Relaxed structures: Cmce FeSi2(110) on P-3m1 Mg3Nb6O11(10-10)

1 cell of FeSi2(110) on 1 of Mg3Nb6O11(10-10), with [1-10] along [1-210]; the film is strained by −3.2% and −3.8% in the plane and +2.6% along its normal. The learned potential PET-MAD placed the film on the substrate, for up to three pairs of terminations. DFT then relaxed up to 6 Å on each side of the interface, with the rest of the substrate held and the rest of the film rigid, and the same atoms of each slab alone.

The interface (32 Fe, 15 Mg, 30 Nb, 55 O and 64 Si atoms), relaxed in r2SCAN+rVV10:
196
Lattice="6.0312 0 0 0 7.4452 0 0 0 64" pbc="T T F"
O 4.824 3.696 6.808
O 3 5.991 7.729
Nb 5.971 2.555 7.796
Mg 3.034 0.416 7.934
O 0.068 6.155 7.884
O 1.443 1.285 8.533
Nb 4.674 4.863 8.461
O 4.641 1.26 8.589
Nb 1.466 4.984 8.649
Mg 0.011 0.005 9.449
O 3.043 3.733 9.379
Nb 1.42 2.619 10.188
Nb 4.659 2.612 10.203
O 4.619 6.17 10.21
O 1.441 6.153 10.275
O 0.022 1.3 11.041
Nb 6.011 4.863 11.026
O 3.03 1.413 11.123
Mg 3.067 6.892 11.195
O 1.503 3.713 12.017
O 4.513 3.724 12.01
Mg 0 0.567 12.899
O 0 6.053 12.899
Nb 3.016 2.581 13.026
O 3.016 6.161 13.009
O 1.603 1.284 13.825
O 4.428 1.284 13.825
Nb 1.618 4.864 13.833
Nb 4.413 4.864 13.833
Mg 3.016 0 14.64
O 0 3.723 14.64
Nb 1.618 2.581 15.447
Nb 4.413 2.581 15.447
O 1.603 6.161 15.456
O 4.428 6.161 15.456
O 3.016 1.284 16.271
Nb 3.016 4.864 16.254
O 0 1.393 16.381
Mg 0 6.878 16.381
O 1.508 3.723 17.252
O 4.523 3.723 17.252
Mg 3.016 0.567 18.122
O 3.016 6.053 18.122
Nb 0 2.581 18.25
O 0 6.161 18.232
O 1.413 1.284 19.048
O 4.619 1.284 19.048
Nb 1.398 4.864 19.056
Nb 4.634 4.864 19.056
Mg 0 0 19.863
O 3.016 3.723 19.863
Nb 1.398 2.581 20.67
Nb 4.634 2.581 20.67
O 1.413 6.161 20.679
O 4.619 6.161 20.679
O 0 1.284 21.494
Nb 0 4.864 21.477
O 3.016 1.393 21.604
Mg 3.016 6.878 21.604
O 1.508 3.723 22.475
O 4.523 3.723 22.475
Mg 0 0.567 23.346
O 0 6.053 23.346
Nb 3.016 2.581 23.473
O 3.016 6.161 23.456
O 1.603 1.284 24.271
O 4.428 1.284 24.271
Nb 1.618 4.864 24.28
Nb 4.413 4.864 24.28
Mg 3.016 0 25.087
O 0 3.723 25.087
Nb 1.618 2.581 25.893
Nb 4.413 2.581 25.893
O 1.603 6.161 25.902
O 4.428 6.161 25.902
O 3.016 1.284 26.718
Nb 3.016 4.864 26.7
O 0 1.393 26.828
Mg 0 6.878 26.828
O 1.498 3.716 27.688
O 4.527 3.707 27.69
Mg 3.035 0.586 28.587
O 3.019 6.059 28.563
Nb 6.022 2.574 28.721
O 0.011 6.157 28.658
O 1.407 1.291 29.507
Nb 1.404 4.868 29.49
Nb 4.646 4.861 29.474
O 4.621 1.322 29.56
O 3.016 3.699 30.216
Mg 0.004 0.004 30.331
O 4.634 6.167 31.018
Nb 1.44 2.638 31.08
O 1.374 6.147 31.081
Nb 4.607 2.624 31.227
O 0.087 1.311 31.95
O 3.041 1.242 32.023
Nb 6.006 4.855 32.012
Mg 3.016 6.683 31.984
O 4.024 4.116 32.638
Si 0.328 2.119 33.571
Si 3.245 1.145 33.751
Si 3.035 4.794 33.925
Si 5.976 6.525 34.127
Fe 4.443 3.005 34.315
Fe 0.861 4.355 34.322
Fe 1.35 0.66 34.939
Fe 3.792 6.704 34.927
Si 2.208 2.727 35.131
Si 5.162 1.042 35.331
Si 4.974 4.811 35.555
Si 1.757 6.054 35.698
Si 4.121 2.765 36.662
Si 0.959 4.018 36.785
Si 0.72 0.323 37.079
Si 3.672 6.107 37.188
Fe 2.087 2.102 37.368
Fe 4.533 0.716 37.529
Fe 5.081 4.44 37.917
Fe 1.503 5.809 38.085
Si 5.937 2.381 38.242
Si 2.874 4.044 38.394
Si 2.635 0.311 38.674
Si 5.492 6.481 38.771
Si 1.798 2.371 39.761
Si 4.668 1.08 39.878
Si 4.444 4.78 40.139
Si 1.366 6.449 40.287
Fe 5.801 3.007 40.465
Fe 2.234 4.404 40.606
Fe 2.758 0.678 41.02
Fe 5.218 6.729 41.16
Si 3.624 2.725 41.337
Si 0.543 1.058 41.488
Si 0.324 4.8 41.748
Si 3.191 6.096 41.867
Si 5.53 2.773 42.867
Si 2.368 4.064 42.98
Si 2.142 0.364 43.245
Si 5.098 6.141 43.392
Fe 3.5 2.136 43.572
Fe 5.961 0.74 43.715
Fe 0.458 4.466 44.122
Fe 2.919 5.859 44.263
Si 1.323 2.421 44.445
Si 4.276 4.086 44.594
Si 4.054 0.344 44.852
Si 0.888 6.494 44.974
Si 3.229 2.371 45.971
Si 0.067 1.08 46.089
Si 5.875 4.78 46.35
Si 2.796 6.449 46.498
Fe 1.2 3.007 46.675
Fe 3.665 4.404 46.816
Fe 4.189 0.678 47.231
Fe 0.617 6.729 47.371
Si 5.054 2.725 47.548
Si 1.974 1.058 47.698
Si 1.754 4.8 47.959
Si 4.622 6.096 48.078
Si 0.929 2.773 49.077
Si 3.798 4.064 49.19
Si 3.572 0.364 49.455
Si 0.498 6.141 49.602
Fe 4.931 2.136 49.782
Fe 1.361 0.74 49.925
Fe 1.889 4.466 50.333
Fe 4.349 5.859 50.473
Si 2.753 2.421 50.655
Si 5.707 4.086 50.805
Si 5.484 0.344 51.063
Si 2.318 6.494 51.184
Si 4.659 2.371 52.182
Si 1.494 1.093 52.273
Si 1.268 4.795 52.548
Si 4.226 6.453 52.691
Fe 2.627 3.024 52.856
Fe 5.095 4.408 52.998
Fe 5.614 0.68 53.391
Fe 2.04 6.744 53.546
Si 0.465 2.737 53.735
Si 3.402 1.075 53.882
Si 3.19 4.816 54.151
Si 0.01 6.09 54.271
Si 2.386 2.8 55.255
Si 5.247 4.031 55.379
Si 5.008 0.402 55.617
Si 1.91 6.126 55.807
Fe 0.362 2.157 55.939
Fe 2.785 0.757 56.069
Fe 3.334 4.473 56.449
Fe 5.789 5.87 56.581
Si 4.22 2.395 56.863
Si 1.133 4.07 56.993
Si 0.839 0.335 57.178
Si 3.787 6.54 57.233

The strained slab of Cmce FeSi2(110) alone (32 Fe and 64 Si atoms), relaxed in r2SCAN+rVV10:
96
Lattice="6.0312 0 0 0 7.4452 0 0 0 38.4" pbc="T T F"
Si 0.354 2.273 7.426
Si 3.312 1.057 7.494
Si 2.981 4.797 7.677
Si 5.91 6.425 7.833
Fe 4.385 2.997 8.032
Fe 0.786 4.345 8.206
Fe 1.352 0.624 8.57
Fe 3.776 6.697 8.737
Si 2.226 2.71 8.837
Si 5.168 0.994 9.036
Si 4.91 4.799 9.286
Si 1.742 6.028 9.408
Si 4.105 2.742 10.39
Si 0.932 4.006 10.509
Si 0.717 0.289 10.774
Si 3.651 6.085 10.936
Fe 2.07 2.075 11.086
Fe 4.537 0.699 11.246
Fe 5.056 4.414 11.66
Fe 1.491 5.794 11.818
Si 5.928 2.36 11.963
Si 2.852 4.023 12.119
Si 2.627 0.297 12.4
Si 5.481 6.46 12.499
Si 1.787 2.35 13.489
Si 4.656 1.058 13.607
Si 4.433 4.759 13.868
Si 1.355 6.428 14.016
Fe 5.79 2.985 14.194
Fe 2.223 4.382 14.334
Fe 2.747 0.657 14.749
Fe 5.207 6.708 14.889
Si 3.613 2.704 15.066
Si 0.532 1.037 15.216
Si 0.312 4.779 15.477
Si 3.18 6.075 15.596
Si 5.519 2.751 16.595
Si 2.357 4.043 16.708
Si 2.13 0.343 16.973
Si 5.087 6.119 17.12
Fe 3.489 2.115 17.3
Fe 5.95 0.719 17.443
Fe 0.447 4.445 17.851
Fe 2.908 5.838 17.991
Si 1.312 2.399 18.173
Si 4.265 4.065 18.323
Si 4.043 0.322 18.581
Si 0.877 6.473 18.702
Si 3.218 2.35 19.7
Si 0.056 1.058 19.817
Si 5.864 4.759 20.079
Si 2.785 6.428 20.226
Fe 1.189 2.985 20.404
Fe 3.653 4.382 20.545
Fe 4.177 0.657 20.959
Fe 0.606 6.708 21.099
Si 5.043 2.704 21.276
Si 1.962 1.037 21.427
Si 1.743 4.779 21.687
Si 4.611 6.075 21.806
Si 0.918 2.751 22.806
Si 3.787 4.043 22.919
Si 3.561 0.343 23.184
Si 0.486 6.119 23.331
Fe 4.92 2.115 23.511
Fe 1.349 0.719 23.654
Fe 1.878 4.445 24.061
Fe 4.338 5.838 24.202
Si 2.742 2.399 24.384
Si 5.695 4.065 24.534
Si 5.473 0.322 24.791
Si 2.307 6.473 24.913
Si 4.648 2.35 25.91
Si 1.483 1.072 26.001
Si 1.257 4.774 26.277
Si 4.215 6.431 26.42
Fe 2.616 3.002 26.585
Fe 5.084 4.387 26.727
Fe 5.603 0.658 27.12
Fe 2.029 6.722 27.275
Si 0.454 2.716 27.464
Si 3.391 1.054 27.61
Si 3.179 4.795 27.88
Si 6.03 6.069 27.999
Si 2.375 2.779 28.984
Si 5.236 4.009 29.108
Si 4.997 0.381 29.345
Si 1.899 6.105 29.535
Fe 0.351 2.136 29.667
Fe 2.774 0.736 29.797
Fe 3.323 4.451 30.178
Fe 5.778 5.849 30.31
Si 4.209 2.374 30.592
Si 1.121 4.048 30.722
Si 0.827 0.314 30.907
Si 3.776 6.519 30.962
